Relaxed structures from a DFT study of the reaction O-H* + TaCl5 → O-TaCl4* + HCl (first ligand exchange) on hydroxylated monoclinic HfO2(001), with 7.6 bridging OH per nm²

They can include metastable forms and reference structures, such as a clean host or a free molecule. Learned potentials proposed many of the starting structures, and made any amorphous part.

A slab (Cl4H15Hf32O72Ta), relaxed in r2SCAN+rVV10 with the first 36 atoms held:
124
Lattice="10.179 0 0 0 10.3684 0 0 0 27.5" pbc="T T F"
H 3.292 1.962 6
H 8.381 1.962 6.001
H 3.289 7.146 6
H 8.379 7.145 6
O 3.831 1.323 6.473
O 8.92 1.324 6.473
O 3.829 6.508 6.472
O 8.919 6.507 6.472
H 0.565 0.193 6.641
H 5.654 0.192 6.641
H 0.564 5.377 6.64
H 5.653 5.374 6.643
O 4.339 3.886 6.775
O 9.429 3.885 6.775
O 4.34 9.07 6.774
O 9.429 9.07 6.774
O 1.188 0.791 7.1
O 6.277 0.791 7.099
O 1.187 5.975 7.099
O 6.276 5.973 7.1
Hf 2.993 4.966 7.691
Hf 8.083 4.966 7.691
Hf 2.994 10.15 7.691
Hf 8.083 10.15 7.691
Hf 5.069 2.406 7.925
Hf 10.158 2.406 7.924
Hf 5.069 7.59 7.924
Hf 10.158 7.59 7.924
O 1.733 3.438 8.218
O 6.823 3.437 8.218
O 1.733 8.621 8.218
O 6.823 8.621 8.218
O 3.591 1.225 9.029
O 8.681 1.225 9.029
O 3.592 6.409 9.028
O 8.681 6.409 9.028
O 4.036 3.888 9.307
O 9.124 3.885 9.312
O 4.037 9.07 9.31
O 9.121 9.071 9.317
O 0.812 1.644 9.834
O 5.906 1.646 9.839
O 0.815 6.828 9.831
O 5.901 6.836 9.836
Hf 2.463 2.77 10.193
Hf 7.553 2.775 10.207
Hf 2.464 7.955 10.201
Hf 7.549 7.96 10.206
Hf 4.709 0.211 10.656
Hf 9.788 0.218 10.657
Hf 4.698 5.404 10.65
Hf 9.79 5.401 10.651
O 1.297 4.258 10.935
O 6.399 4.279 10.929
O 1.302 9.449 10.932
O 6.395 9.443 10.961
O 3.134 1.326 11.594
O 8.215 1.33 11.618
O 3.134 6.514 11.593
O 8.214 6.514 11.602
O 3.618 3.837 11.86
O 8.711 3.844 11.88
O 3.631 9.025 11.873
O 8.71 9.026 11.898
O 0.364 0.899 12.526
O 5.453 0.888 12.535
O 0.357 6.083 12.521
O 5.455 6.088 12.533
Hf 2.052 4.946 12.807
Hf 7.156 4.969 12.806
Hf 2.05 10.114 12.817
Hf 7.16 10.139 12.848
Hf 4.25 2.375 13.24
Hf 9.39 2.392 13.278
Hf 4.308 7.595 13.277
Hf 9.373 7.572 13.282
O 5.958 3.476 13.548
O 0.851 3.524 13.62
O 0.877 8.644 13.58
O 5.987 8.692 13.645
O 2.693 1.266 14.159
O 7.79 1.282 14.239
O 2.725 6.454 14.153
O 7.793 6.469 14.19
O 3.169 3.932 14.423
O 3.176 9.119 14.425
O 8.255 3.963 14.454
O 8.315 9.148 14.504
O 4.999 1.74 15.213
O 10.088 1.763 15.204
O 10.085 6.885 15.25
O 4.992 6.982 15.265
Hf 6.695 2.81 15.417
Hf 1.685 7.908 15.51
Hf 1.68 2.765 15.559
Hf 6.78 7.947 15.571
Hf 3.73 0.204 15.789
Hf 3.737 5.414 15.766
Hf 8.827 5.386 15.828
Hf 8.887 0.241 15.867
O 5.612 4.483 16.141
O 0.518 9.562 16.162
O 0.45 4.367 16.372
O 5.527 9.555 16.367
H 6.217 5.123 16.592
O 2.46 1.341 16.706
O 7.429 6.417 16.726
O 2.404 6.488 16.71
O 7.338 1.331 16.801
H 1.05 10.021 16.835
H 1.062 4.918 16.896
H 6.123 10.154 16.852
O 7.953 3.703 17.045
O 2.935 3.881 16.972
O 2.857 9.04 16.977
O 8.013 9.05 16.987
H 3.423 3.279 17.542
H 3.343 8.434 17.542
H 7.846 9.091 17.938
Cl 9.908 1.289 18.175
Ta 7.741 2.433 18.445
Cl 5.56 3.121 18.914
Cl 7.163 0.441 19.671
Cl 8.792 3.686 20.064

A slab (Cl4H15Hf32O72Ta), relaxed in r2SCAN+rVV10 with the first 36 atoms held:
124
Lattice="10.179 0 0 0 10.3684 0 0 0 27.5" pbc="T T F"
H 3.292 1.962 6
H 8.381 1.962 6.001
H 3.289 7.146 6
H 8.379 7.145 6
O 3.831 1.323 6.473
O 8.92 1.323 6.473
O 3.829 6.508 6.472
O 8.919 6.507 6.472
H 0.565 0.193 6.641
H 5.654 0.192 6.641
H 0.564 5.377 6.64
H 5.653 5.374 6.643
O 4.339 3.886 6.775
O 9.429 3.885 6.775
O 4.34 9.069 6.774
O 9.429 9.069 6.774
O 1.188 0.791 7.1
O 6.277 0.791 7.099
O 1.187 5.975 7.099
O 6.276 5.973 7.1
Hf 2.993 4.966 7.691
Hf 8.083 4.966 7.691
Hf 2.994 10.15 7.691
Hf 8.083 10.15 7.691
Hf 5.069 2.405 7.925
Hf 10.159 2.406 7.924
Hf 5.069 7.59 7.924
Hf 10.158 7.59 7.924
O 1.733 3.438 8.218
O 6.823 3.437 8.218
O 1.733 8.621 8.218
O 6.823 8.621 8.218
O 3.591 1.225 9.029
O 8.681 1.225 9.029
O 3.591 6.409 9.028
O 8.681 6.409 9.028
O 4.033 3.884 9.305
O 9.123 3.886 9.308
O 4.031 9.07 9.321
O 9.127 9.07 9.315
O 0.821 1.635 9.83
O 5.904 1.641 9.834
O 0.819 6.821 9.827
O 5.908 6.827 9.821
Hf 2.463 2.771 10.2
Hf 7.554 2.769 10.198
Hf 2.458 7.956 10.207
Hf 7.55 7.959 10.202
Hf 4.7 5.403 10.645
Hf 9.779 5.406 10.649
Hf 4.705 0.218 10.662
Hf 9.803 0.213 10.661
O 6.383 4.253 10.937
O 6.392 9.449 10.943
O 1.277 4.242 10.951
O 1.308 9.44 10.966
O 3.122 1.33 11.626
O 8.229 1.324 11.602
O 3.124 6.51 11.596
O 8.218 6.516 11.588
O 3.608 3.844 11.854
O 8.701 3.836 11.868
O 3.628 9.032 11.905
O 8.723 9.03 11.884
O 0.381 0.905 12.538
O 5.453 0.91 12.528
O 0.363 6.104 12.512
O 5.462 6.105 12.492
Hf 2.044 4.959 12.794
Hf 7.144 4.957 12.805
Hf 7.148 10.126 12.833
Hf 2.082 10.126 12.854
Hf 4.264 2.393 13.264
Hf 9.337 2.369 13.261
Hf 4.304 7.576 13.279
Hf 9.401 7.606 13.277
O 5.887 3.567 13.624
O 0.923 8.668 13.628
O 5.975 8.661 13.592
O 0.801 3.538 13.654
O 7.753 1.298 14.172
O 2.713 6.465 14.166
O 7.845 6.463 14.151
O 2.666 1.27 14.273
O 3.121 3.949 14.387
O 8.232 3.949 14.421
O 3.238 9.126 14.548
O 8.269 9.15 14.454
O 10.051 1.702 15.22
O 4.954 1.775 15.181
O 5.05 6.833 15.188
O 10.144 6.896 15.237
Hf 1.593 2.788 15.483
Hf 6.711 2.816 15.541
Hf 1.746 7.824 15.541
Hf 6.804 7.877 15.498
H 0.838 10.326 15.56
Hf 3.8 5.318 15.771
Hf 8.868 5.371 15.785
Hf 3.848 0.262 15.914
Hf 8.661 0.283 15.897
O 0.484 9.615 16.125
O 5.543 9.446 16.205
O 0.518 4.399 16.361
O 5.585 4.408 16.427
O 7.252 1.323 16.675
O 2.469 6.376 16.71
O 7.501 6.419 16.694
O 2.064 1.157 16.817
H 1.153 5.006 16.802
H 6.229 5.034 16.827
O 2.992 3.628 16.852
O 8.072 3.802 16.939
O 7.929 9.002 16.975
H 5.99 9.862 16.965
O 2.784 9.065 17.117
H 3.449 3.086 17.512
H 8.481 3.22 17.585
H 8.425 8.495 17.629
Ta 1.547 10.106 18.024
Cl 4.589 1.071 18.188
Cl 9.635 0.997 18.332
Cl 0.346 8.085 18.543
Cl 2.126 0.091 20.193
